Relaxed structures: amorphous In43Zn26W20Sn11 oxide

A learned potential made each cell by melting and quenching, and DFT then relaxed it at 0 K.

A cell of the glass, with its volume free (In16O63Sn4W7Zn10), relaxed in r2SCAN+rVV10:
100
Lattice="10.8492 0 0 0 10.8492 0 0 0 10.8492" pbc="T T T"
W 9.8 1.037 0.152
O 6.708 3.577 0.19
In 5.921 8.968 0.219
O 10.172 7.525 0.467
In 3.415 6.865 0.633
O 10.701 10.422 0.621
O 8.055 0.759 0.823
O 7.922 8.742 0.913
O 9.73 2.736 1.12
O 5.391 7.248 1.298
O 1.751 5.985 1.557
O 4.905 10.242 1.781
Zn 6.692 4.359 1.938
In 0.595 4.262 1.964
O 2.976 8.235 2.217
Sn 9.24 7.578 2.277
Zn 7.781 10.317 2.367
O 7.824 5.983 2.468
O 2.158 10.756 2.626
O 2.425 3.54 2.714
O 4.959 4.994 2.834
O 0 8.667 2.895
Zn 9.196 2.095 2.987
W 3.662 9.754 2.975
O 10.363 6.02 3.115
O 9.637 0.279 3.329
O 7.618 3.213 3.302
In 6.184 7.14 3.261
In 1.408 7.174 3.355
O 7.979 8.564 3.563
O 10.475 3.406 3.702
W 3.582 4.312 3.85
Sn 0.617 10.324 3.938
O 6.927 0.176 4.047
In 8.836 4.867 4.112
O 4.916 8.58 4.093
O 4.424 2.645 4.172
O 2.631 5.796 4.297
O 3.921 10.835 4.508
In 6.351 2.065 4.62
O 2.103 8.91 4.591
O 7.051 5.879 4.915
In 8.59 10.124 5.095
O 1.163 1.029 5.202
Zn 0.55 2.976 5.387
O 4.629 4.893 5.551
O 10.536 9.64 5.634
In 3.193 1.536 5.717
O 2.439 3.54 5.657
In 5.35 9.936 5.705
O 7.059 3.478 6.005
O 0.588 6.808 6.023
O 9.73 4.417 6.094
O 5.32 1.245 6.354
W 6.228 5.197 6.429
O 8.86 6.978 6.489
O 8.911 0.909 6.585
In 1.682 8.541 6.603
O 7.165 9.574 6.554
O 5.736 6.969 6.922
Zn 0.029 0.329 7.006
W 10.251 6.001 7.072
In 8.627 2.873 7.35
In 2.975 4.895 7.275
O 2.988 7.015 7.324
O 0.38 2.283 7.503
Zn 7.491 7.893 7.459
O 4.383 9.514 7.569
O 3.035 0.771 7.724
Zn 5.385 2.441 7.89
O 5.007 4.329 7.886
O 0.874 4.927 7.858
O 7.375 5.107 7.905
O 0.933 9.758 8.073
In 7.676 10.814 8.241
Sn 4.503 7.662 8.464
O 7.157 2.012 8.592
O 8.734 9.052 8.706
O 10.104 6.68 8.784
O 2.52 3.468 8.921
O 9.642 3.724 8.904
W 3.943 0.062 9.116
W 0.76 3.251 9.054
O 9.386 0.796 9.316
O 6.524 7.616 9.321
O 4.603 1.697 9.612
In 6.205 5.205 9.73
O 4.295 6.056 9.738
O 6.06 10.602 9.698
Sn 8.608 7.626 10.048
O 4.104 8.978 9.963
O 1.945 7.574 10.087
In 1.116 9.402 10.105
O 2.602 0.044 10.292
O 0.589 1.876 10.277
Zn 6.498 1.701 10.487
Zn 0.617 6.299 10.456
O 8.039 5.809 10.613
Zn 8.951 4.147 10.656
O 0.383 4.431 10.657

A cell of the glass, with its volume free (In16O65Sn4W8Zn9), relaxed in r2SCAN+rVV10:
102
Lattice="11.0409 0 0 0 11.0409 0 0 0 11.0409" pbc="T T T"
O 6.753 4.071 0.496
O 6.54 6.525 0.477
O 10.889 0.753 0.578
O 8.569 8.386 0.891
O 3.957 5.255 1.017
In 1.275 10.26 1.001
In 3.821 3.157 1.125
O 6.197 9.939 1.111
In 4.255 10.705 1.111
W 3.413 6.92 1.429
In 10.524 7.761 1.38
Zn 0.202 4.813 1.547
W 7.352 0.96 1.595
O 2.477 0.72 1.771
O 1.619 6.602 1.802
In 7.612 5.411 1.943
O 2.982 9.078 1.924
O 8.258 2.431 2.009
O 9.684 6.102 2.273
O 5.744 1.179 2.45
O 8.467 10.866 2.376
In 7.439 8.919 2.549
O 0.356 9.254 2.655
O 4.54 7.209 2.792
O 3.171 3.069 3.066
O 0.268 3.774 3.125
In 1.593 1.749 3.39
O 7.082 6.936 3.489
Zn 10.147 10.334 3.718
O 10.722 1.073 3.788
In 9.474 2.766 3.755
O 8.23 4.538 3.798
In 2.263 9.142 3.893
O 6.113 9.623 4.045
O 5.535 3.796 4.103
O 8.87 8.972 4.176
Zn 5.898 1.823 4.275
Zn 0.888 5.234 4.266
In 9.071 6.81 4.362
O 2.685 0.097 4.511
Sn 5.393 7.861 4.646
O 2.665 5.452 4.735
O 7.761 1.706 4.862
Sn 3.629 3.72 4.94
O 10.984 6.702 5
Sn 6.793 4.853 5.226
O 3.499 8.129 5.185
O 0.818 9.181 5.434
O 1.939 2.572 5.473
Zn 7.581 9.781 5.479
O 4.487 1.829 5.599
O 5.352 6.156 5.644
O 9.69 2.881 5.859
O 8.202 5.956 6.114
W 3.069 0.668 6.266
O 6.486 8.477 6.479
In 3.313 6.324 6.606
W 0.208 7.992 6.609
O 9.488 8.308 6.633
W 8.153 2 6.722
O 6.931 3.444 6.665
O 7.942 0.111 6.792
O 3.96 4.305 6.834
O 3.969 10.324 6.818
O 1.386 0.512 6.898
In 0.42 2.415 6.978
O 1.193 6.52 7.189
In 7.864 7.258 7.66
Zn 5.051 3.004 7.786
Zn 5.053 8.94 7.764
O 3.551 1.7 8.009
O 9.523 1.95 8.015
O 3.62 7.756 8.043
O 0.531 4.097 8.202
O 0.639 8.941 8.156
O 6.937 1.818 8.364
O 10.034 6.696 8.671
In 7.394 10.814 8.867
O 6.207 6.824 9.03
O 0.864 1.528 9.135
O 8.204 8.742 9.094
O 7.759 4.695 9.152
W 0.336 5.59 9.17
O 5.687 9.808 9.374
O 5.006 4.16 9.455
In 2.351 8.486 9.462
Zn 10.093 8.923 9.455
O 9.498 10.886 9.46
O 1.821 6.396 9.715
Sn 2.847 1.468 9.851
W 10.342 1.346 10.033
Zn 7.587 2.807 9.982
W 6.309 5.239 10.014
O 2.691 10.487 10.333
O 9.467 2.815 10.491
In 6.72 8.436 10.633
O 7.447 0.949 10.839
O 10.781 5.148 10.815
O 0.449 8.704 10.827
O 2.231 3.046 10.867
O 4.544 1.501 11.027
O 3.863 7.807 10.969

A cell of the glass, with its volume free (In16O63Sn4W7Zn10), relaxed in r2SCAN+rVV10:
100
Lattice="10.9195 0 0 0 10.9195 0 0 0 10.9195" pbc="T T T"
O 9.412 9.015 0.006
Zn 0.415 4.313 0.139
Zn 3.367 4.079 0.224
O 0.079 0.386 0.266
In 5.478 1.204 0.29
O 3.559 0.406 0.703
O 1.816 2.818 0.849
In 8.627 7.001 1.236
Zn 7.345 3.753 1.351
Sn 10.801 9.609 1.441
O 6.372 10.59 1.515
O 5.813 2.669 1.707
O 4.945 7.082 1.833
O 0.322 4.74 2.015
O 8.525 2.252 2.06
O 3.49 4.525 2.243
O 8.39 5.184 2.256
O 10.318 7.824 2.341
Zn 2.988 0.087 2.442
O 7.485 8.034 2.69
In 5.672 9.07 2.658
O 1.291 10.044 2.742
O 9.349 10.541 2.678
Sn 1.524 3.352 2.825
O 2.486 6.87 2.995
W 4.111 6.16 3.185
W 9.32 1.323 3.303
O 6.038 5.088 3.289
O 0.087 1.88 3.366
In 4.725 3.124 3.359
O 2.839 1.884 3.509
In 0.08 6.115 3.514
O 3.816 9.561 3.457
Zn 1.954 8.606 3.881
W 7.759 5.173 4.104
O 9.046 6.484 4.434
In 8.429 8.71 4.393
O 1.048 4.339 4.526
O 8.531 3.623 4.573
O 4.751 7.286 4.593
O 6.461 9.804 4.569
O 3.863 4.896 4.709
O 8.541 1.084 4.94
O 5.829 2.579 4.919
Zn 6.363 0.715 5.033
O 1.023 7.113 5.09
In 2.193 0.725 5.293
In 4.443 9.307 5.512
O 9.961 9.433 5.566
O 4.239 0.454 5.722
Zn 2.091 5.448 5.728
O 6.954 5.526 5.687
O 2.163 9.544 5.708
O 0.41 1.298 6.251
In 5.032 5.823 6.302
O 7.478 8.072 6.269
O 2.574 2.432 6.533
In 8.23 2.706 6.607
In 0.601 8.43 6.603
Zn 9.851 0.019 6.706
In 4.675 2.263 6.709
O 6.586 1.416 6.96
O 3.219 6.581 6.954
O 10.125 3.548 7.102
W 0.891 2.895 7.334
O 4.722 4.143 7.542
O 4.897 9.089 7.528
O 1.622 4.55 7.587
O 9.034 1.116 7.991
W 7.425 7.766 7.981
O 7.484 3.944 8.133
O 6.083 6.585 8.172
O 8.99 6.903 8.297
O 0.826 7.095 8.394
O 10.47 9.287 8.369
Zn 7.085 0.474 8.493
O 7.486 9.435 8.674
Sn 2.699 6.131 8.826
O 0.902 2.157 8.967
O 2.614 10.658 8.99
W 4.111 9.609 9.096
O 5.219 0.244 9.247
Sn 5.765 4.249 9.242
O 3.154 8.041 9.299
In 8.835 4.94 9.359
W 10.676 7.973 9.655
In 9.595 1.436 10.003
O 4.433 5.615 9.98
O 4.601 2.866 10.108
O 1.925 5.179 10.335
O 7.639 0.818 10.385
O 9.782 3.445 10.38
In 1.979 1.084 10.526
O 10.03 6.374 10.513
O 5.141 8.983 10.533
O 7.12 4.755 10.636
O 7.303 7.496 10.593
Zn 5.416 7.041 10.802
O 0.978 8.518 10.812
In 7.319 9.632 10.868

A cell of the glass, with its volume free (In16O66Sn4W8Zn10), relaxed in r2SCAN+rVV10:
104
Lattice="11.1345 0 0 0 11.1345 0 0 0 11.1345" pbc="T T T"
O 4.534 9.903 0.06
W 8.267 0.669 0.335
In 3.086 2.321 0.27
Zn 8.544 4.109 0.252
O 4.006 4.419 0.366
In 10.465 9.579 0.432
Zn 5.306 8.178 0.614
O 2.501 0.464 1
O 10.371 7.271 0.954
O 7.176 7.519 1.048
W 0.283 4.102 1.108
O 8.686 10.006 1.382
O 4.831 2.046 1.572
O 1.446 2.845 1.593
O 6.934 4.019 1.559
O 1.718 7.654 1.801
O 9.686 4.532 1.908
In 4.515 11.044 1.915
O 7.556 1.108 1.952
O 4.645 6.774 2.206
O 0.504 10.068 2.229
Zn 0.924 0.92 2.391
In 6.557 5.881 2.425
O 5.804 9.251 2.51
O 0.764 5.306 2.573
Sn 7.739 8.799 2.645
In 2.802 5.967 2.733
O 10.209 1.581 2.791
Sn 10.209 6.391 2.989
O 3.144 9.801 2.991
In 6.129 2.525 3.234
O 8.302 6.927 3.251
W 1.524 8.939 3.301
O 5.562 0.475 3.673
Zn 8.754 0.493 3.664
In 9.592 3.143 3.932
O 2.758 4.224 3.888
O 10.981 7.995 3.91
O 1.827 1.599 4.018
In 4.537 8.396 3.963
O 5.971 4.641 4.084
O 2.609 7.506 4.163
O 8.55 9.783 4.179
O 9.919 5.083 4.533
O 7.76 2.227 4.574
O 6.032 7.161 4.716
O 4.547 2.487 4.929
W 2.769 2.793 4.944
O 1.33 9.794 4.918
In 10.252 9.393 5.546
In 4.922 0.314 5.584
O 9.946 0.446 5.558
W 5.611 5.636 5.694
O 4.314 9.469 5.794
O 10.489 3.037 5.893
O 3.875 5.698 5.904
O 0.565 6.074 6.174
O 2.934 0.722 6.308
Zn 6.88 2.407 6.506
W 10.405 4.836 6.543
O 2.337 3.275 6.63
O 6.331 4.237 6.707
Sn 2.385 9.961 6.911
O 8.838 5.538 6.99
O 9.277 8.359 7.041
W 9.75 1.341 7.151
O 5.528 1.243 7.345
O 6.122 6.656 7.255
O 0.474 9.666 7.312
Zn 4.964 8.221 7.356
O 8.532 2.643 7.523
In 2.115 6.351 7.475
O 3.049 8.159 7.611
O 8.839 0.069 8.015
O 0.091 1.455 8.117
In 3.358 1.852 8.108
O 10.999 4.35 8.135
O 6.094 9.483 8.202
In 7.295 5.256 8.413
Zn 10.776 8.289 8.394
In 8.076 9.319 8.399
O 3.447 5.273 8.609
O 3.164 10.808 8.736
O 0.724 6.856 9.04
Zn 0.371 2.953 9.321
In 5.276 10.927 9.379
O 2.194 2.662 9.605
O 5.779 4.428 9.596
O 9.37 8.65 9.885
O 4.692 1.71 9.967
O 8.47 5.473 10.072
W 4.298 5.666 10.13
O 5.561 6.958 10.094
O 7.192 10.828 10.413
O 1.059 9.18 10.547
Zn 2.604 10.295 10.623
O 7.878 2.304 10.701
O 3.128 6.942 10.773
O 10.435 3.276 10.944
Zn 8.648 7.149 10.93
Sn 1.139 7.214 10.972
O 10.006 0.492 11.055
In 5.898 3.023 11.108
O 1.195 5.144 11.127

A cell of the glass, with its volume free (In16O62Sn4W7Zn9), relaxed in r2SCAN+rVV10:
98
Lattice="10.7689 0 0 0 10.7689 0 0 0 10.7689" pbc="T T T"
O 2.142 3.084 0.233
In 0.467 7.225 0.249
O 9.885 3.599 0.31
O 2.576 7.797 0.311
O 7.867 8.73 0.254
O 5.246 10.724 0.324
Zn 9.458 1.747 0.447
In 3.719 1.801 0.539
O 9.318 6.263 0.559
O 2.655 10.546 0.556
In 7.073 6.824 0.688
O 5 7.496 0.784
O 10.574 9.021 1.079
O 1.754 5.626 1.158
W 3.541 6.295 1.303
W 0.993 10.68 1.506
In 0.924 3.548 1.82
O 4.4 4.791 1.758
Zn 9.117 4.656 2.022
Sn 8.763 9.206 2.003
O 9.892 0.33 2.121
In 6.068 0.41 2.188
O 7.287 5.168 2.284
O 1.45 1.408 2.397
O 4.436 1.884 2.553
O 7.228 2.132 2.59
O 7.286 7.804 2.576
O 1.668 9.44 2.687
In 5.819 3.627 2.796
O 9.964 3.161 2.923
O 3.51 7.06 2.937
O 10.49 5.884 3.086
O 7.657 10.337 3.234
O 9.681 8.347 3.649
In 8.935 1.539 3.724
O 1.761 4.136 3.704
O 4.868 10.078 3.728
Sn 7.115 6.407 3.963
In 3.214 8.722 4.14
O 5.597 5.192 4.274
Zn 0.445 9.589 4.266
In 3.902 1.105 4.485
W 10.438 6.881 4.55
O 1.336 7.63 4.646
Zn 6.508 9.45 4.69
O 2.293 10.519 4.9
O 10.036 0.175 5.027
O 8.715 5.834 5.048
O 5.452 2.631 5.074
W 1.545 4.095 5.437
O 6.733 7.728 5.414
Zn 1.003 1.041 5.485
O 2.712 2.503 5.635
O 6.946 0.316 5.653
O 8.284 2.562 5.679
O 0.172 2.801 5.792
O 2.933 5.108 5.934
O 0.327 5.496 5.908
In 4.926 4.677 6.12
O 4.009 8.458 6.125
O 9.978 8.049 6.169
W 6.704 1.941 6.351
Zn 9.152 10.025 6.488
O 4.443 0.951 6.693
Zn 8.471 4.583 6.667
Zn 7.822 7.507 7.01
O 6.604 3.986 7.14
O 1.616 0.858 7.426
W 3.226 1.897 7.633
O 4.98 6.251 7.565
In 0.132 6.983 7.723
W 3.901 7.73 7.74
O 7.846 9.278 7.666
In 10.562 2.222 7.843
O 2.271 6.943 7.84
O 1.636 3.335 7.925
O 4.132 3.506 7.886
O 8.881 6.186 7.96
O 9.956 0.247 8.093
O 6.777 1.525 8.082
O 9.155 3.578 8.283
O 2.933 9.297 8.763
In 1.083 10.198 8.92
O 5.135 8.383 8.991
O 3.509 1.261 9.246
In 5.519 4.434 9.248
O 10.645 8.494 9.216
O 0.395 5.676 9.408
In 8.718 9.763 9.437
In 2.166 4.576 9.518
Sn 9.179 5 9.695
Zn 6.477 1.322 9.97
O 7.178 5.299 10.046
O 3.872 5.552 10.067
Sn 4.034 9.148 10.531
O 0.389 0.598 10.564
O 5.468 2.812 10.626
O 8.098 0.611 10.65

A cell of the glass, with its volume free (In16O63Sn4W7Zn10), relaxed in r2SCAN+rVV10:
100
Lattice="10.8717 0 0 0 10.8717 0 0 0 10.8717" pbc="T T T"
O 10.318 1.745 0.066
Sn 2.713 5.757 0.112
O 10.181 8.973 0.187
O 7.917 0.497 0.57
O 4.263 6.925 0.628
Sn 0.786 3.147 0.731
O 7.164 5.414 0.81
O 1.317 7.076 0.929
W 8.701 2.177 1.029
In 4.648 8.957 1.006
Zn 3.587 2.933 1.12
O 9.78 3.899 1.086
O 6.63 8.301 1.094
Zn 6.254 3.893 1.553
O 2.315 4.447 1.639
O 9.435 6.875 1.582
O 5.207 2.301 1.706
W 0.095 8.095 1.742
O 1.121 9.574 1.963
O 1.448 2.216 2.439
In 7.344 6.867 2.439
O 9.632 1.135 2.483
O 7.816 2.897 2.491
O 9.155 9.248 2.507
Zn 0.974 0.448 2.618
O 4.411 10.142 2.685
O 5.472 5.343 2.785
In 5.37 1.025 3.28
Zn 1.594 3.934 3.434
O 0.2 7.536 3.541
O 7.29 0.091 3.645
W 9.07 10.636 3.617
O 3.396 7.256 3.857
O 5.891 7.769 4.028
O 10.68 4.129 4.122
W 4.519 5.878 4.186
O 0.025 10.599 4.185
O 3.268 4.483 4.316
O 8.23 6.369 4.251
Zn 7.882 2.782 4.492
Zn 10.139 5.991 4.535
In 4.232 9.117 4.527
O 6.047 2.389 4.681
O 3.997 0.487 5.147
Zn 7.469 8.154 5.098
O 2.205 9.651 5.149
O 8.938 9.463 5.232
O 9.21 1.474 5.327
In 0.29 8.742 5.33
O 1.661 2.117 5.549
O 5.506 5.515 5.622
Sn 10.523 3.054 5.835
Zn 7.402 5.58 5.901
W 2.176 0.409 6.115
O 8.507 3.957 6.086
O 10.368 7.075 6.228
In 2.823 4.089 6.347
In 5.562 1.352 6.391
O 0.86 4.648 6.454
O 3.155 6.256 6.502
O 4.433 8.666 6.598
O 6.673 10.534 6.739
O 0.565 10.851 6.746
O 7.287 7.378 6.87
In 8.757 10.769 6.915
O 4.416 2.992 6.972
O 3.113 0.589 7.66
W 3.393 7.536 7.727
O 1.944 8.646 7.704
O 10.556 2.784 7.844
Zn 6.168 8.885 7.782
In 9.048 7.25 7.936
O 6.409 2.442 8.121
In 8.345 3.256 8.169
O 9.448 9.329 8.279
In 0.514 5.127 8.397
O 3.013 4.07 8.498
O 8.636 1.157 8.576
O 5.929 4.862 8.718
W 4.728 3.521 8.846
O 9.189 4.995 8.784
O 4.955 7.561 8.768
Zn 10.547 1.216 9.025
O 2.595 6.566 9.141
O 10.725 6.937 9.227
In 0.452 8.919 9.221
O 6.523 9.803 9.535
O 1.028 10.862 9.482
In 6.734 0.944 9.64
Sn 2.906 0.56 9.725
O 4.662 1.747 9.675
O 7.929 7.228 9.787
In 5.987 6.476 10.25
O 1.023 4.673 10.324
O 3.532 9.752 10.392
O 7.628 2.874 10.576
O 4.315 4.311 10.625
In 8.131 9.169 10.72
O 2.309 2.12 10.761
In 9.165 5.673 10.782
